Relaxed surfaces of Cs3TiTe3 (C2/m)

Miller indices refer to the conventional cell with roughly a = 10.0 Å, b = 15.2 Å, c = 9.4 Å, beta = 107.4°. A slab's termination, or an adsorbate's site, needn't be the most stable one. Unless it was free, the lattice is the bulk crystal's, which may come from another functional.

A (11-1) slab (12 Cs, 12 Te and 4 Ti atoms), relaxed in RPBE with the first 18 atoms held:
28
Lattice="9.4785 0 0 4.0294 11.0318 0 0 0 28.0579" pbc="T T F"
Te 7.759 3.514 7.269
Cs 5.536 6.799 7.272
Cs 10.143 8.884 7.291
Cs 2.877 1.942 7.471
Te 4.076 10.482 8.187
Te 2.188 5.453 8.428
Ti 8.161 1.613 9.146
Ti 9.232 4.572 9.276
Te 5.747 0.704 10.045
Te 7.974 6.799 10.222
Cs 11.528 8.315 11.025
Te 9.514 2.71 11.237
Cs 5.178 4.343 11.261
Cs 6.395 10.208 11.504
Cs 7.113 0.824 14.054
Cs 8.33 6.689 14.297
Te 3.994 8.322 14.321
Cs 1.979 2.717 14.533
Te 5.541 4.233 15.336
Te 7.755 10.335 15.498
Ti 4.288 6.461 16.287
Ti 5.35 9.415 16.413
Te 11.344 5.573 17.165
Te 9.425 0.533 17.386
Cs 10.593 9.085 18.088
Cs 3.357 2.125 18.276
Cs 7.975 4.217 18.295
Te 5.784 7.513 18.28

A (11-1) slab with H added as an adsorbate (12 Cs, 1 H, 12 Te and 4 Ti atoms, net moment 1 μB), relaxed in RPBE with the first 18 atoms held:
29
Lattice="9.4785 0 0 4.0294 11.0318 0 0 0 28.0579" pbc="T T F"
Te 7.759 3.514 7.269
Cs 5.536 6.799 7.272
Cs 10.143 8.884 7.291
Cs 2.877 1.942 7.471
Te 4.076 10.482 8.187
Te 2.188 5.453 8.428
Ti 8.161 1.613 9.146
Ti 9.232 4.572 9.276
Te 5.747 0.704 10.045
Te 7.974 6.799 10.222
Cs 11.528 8.315 11.025
Te 9.514 2.71 11.237
Cs 5.178 4.343 11.261
Cs 6.395 10.208 11.504
Cs 7.113 0.824 14.054
Cs 8.33 6.689 14.297
Te 3.994 8.322 14.321
Cs 1.979 2.717 14.533
Te 5.526 4.253 15.365
Te 7.654 10.387 15.406
Ti 4.374 6.568 16.435
Ti 5.3 9.347 16.504
H 3.908 8.242 17.14
Te 2.04 5.554 17.373
Te 9.449 0.464 17.515
Cs 10.521 9.027 17.981
Te 6.419 7.417 18.091
Cs 3.479 2.076 18.241
Cs 8.128 4.05 18.275

A (11-1) slab with H added as an adsorbate (12 Cs, 1 H, 12 Te and 4 Ti atoms, net moment 1 μB), relaxed in RPBE with the first 18 atoms held:
29
Lattice="9.4785 0 0 4.0294 11.0318 0 0 0 28.0579" pbc="T T F"
Te 7.759 3.514 7.269
Cs 5.536 6.799 7.272
Cs 10.143 8.884 7.291
Cs 2.877 1.942 7.471
Te 4.076 10.482 8.187
Te 2.188 5.453 8.428
Ti 8.161 1.613 9.146
Ti 9.232 4.572 9.276
Te 5.747 0.704 10.045
Te 7.974 6.799 10.222
Cs 11.528 8.315 11.025
Te 9.514 2.71 11.237
Cs 5.178 4.343 11.261
Cs 6.395 10.208 11.504
Cs 7.113 0.824 14.054
Cs 8.33 6.689 14.297
Te 3.994 8.322 14.321
Cs 1.979 2.717 14.533
Te 5.677 4.218 15.45
Te 7.912 10.197 15.67
H 6.042 7.486 16.018
Ti 4.474 6.496 16.333
Ti 5.504 9.242 16.461
Te 11.431 5.54 17.003
Te 9.614 0.535 17.228
Cs 10.956 9.038 18.17
Cs 3.476 2.138 18.254
Cs 8.162 4.245 18.319
Te 5.264 7.644 18.703

A (11-1) slab with H added as an adsorbate (12 Cs, 1 H, 12 Te and 4 Ti atoms, net moment 1 μB), relaxed in RPBE with the first 18 atoms held:
29
Lattice="9.4785 0 0 4.0294 11.0318 0 0 0 28.0579" pbc="T T F"
Te 7.759 3.514 7.269
Cs 5.536 6.799 7.272
Cs 10.143 8.884 7.291
Cs 2.877 1.942 7.471
Te 4.076 10.482 8.187
Te 2.188 5.453 8.428
Ti 8.161 1.613 9.146
Ti 9.232 4.572 9.276
Te 5.747 0.704 10.045
Te 7.974 6.799 10.222
Cs 11.528 8.315 11.025
Te 9.514 2.71 11.237
Cs 5.178 4.343 11.261
Cs 6.395 10.208 11.504
Cs 7.113 0.824 14.054
Cs 8.33 6.689 14.297
Te 3.994 8.322 14.321
Cs 1.979 2.717 14.533
Te 5.532 4.228 15.139
Te 7.76 10.405 15.46
Ti 5.345 9.585 16.292
Ti 4.275 6.212 16.521
Te 11.138 5.636 17.034
Te 9.46 0.662 17.291
H 4.614 5.099 17.87
Cs 10.679 9.16 17.994
Te 5.727 7.794 18.238
Cs 3.394 2.459 18.266
Cs 7.747 4.334 18.251

A (11-1) slab with H added as an adsorbate (12 Cs, 1 H, 12 Te and 4 Ti atoms, net moment 1 μB), relaxed in RPBE with the first 18 atoms held:
29
Lattice="9.4785 0 0 4.0294 11.0318 0 0 0 28.0579" pbc="T T F"
Te 7.759 3.514 7.269
Cs 5.536 6.799 7.272
Cs 10.143 8.884 7.291
Cs 2.877 1.942 7.471
Te 4.076 10.482 8.187
Te 2.188 5.453 8.428
Ti 8.161 1.613 9.146
Ti 9.232 4.572 9.276
Te 5.747 0.704 10.045
Te 7.974 6.799 10.222
Cs 11.528 8.315 11.025
Te 9.514 2.71 11.237
Cs 5.178 4.343 11.261
Cs 6.395 10.208 11.504
Cs 7.113 0.824 14.054
Cs 8.33 6.689 14.297
Te 3.994 8.322 14.321
Cs 1.979 2.717 14.533
Te 5.443 4.241 15.286
Te 7.799 10.335 15.371
Ti 4.139 6.374 16.227
Ti 5.435 9.538 16.278
Te 11.22 5.712 17.098
Te 9.564 0.604 17.162
Te 5.638 7.58 18.124
Cs 3.371 2.224 18.59
Cs 7.656 3.745 18.608
Cs 10.645 9.603 18.597
H 5.976 1.445 19.474
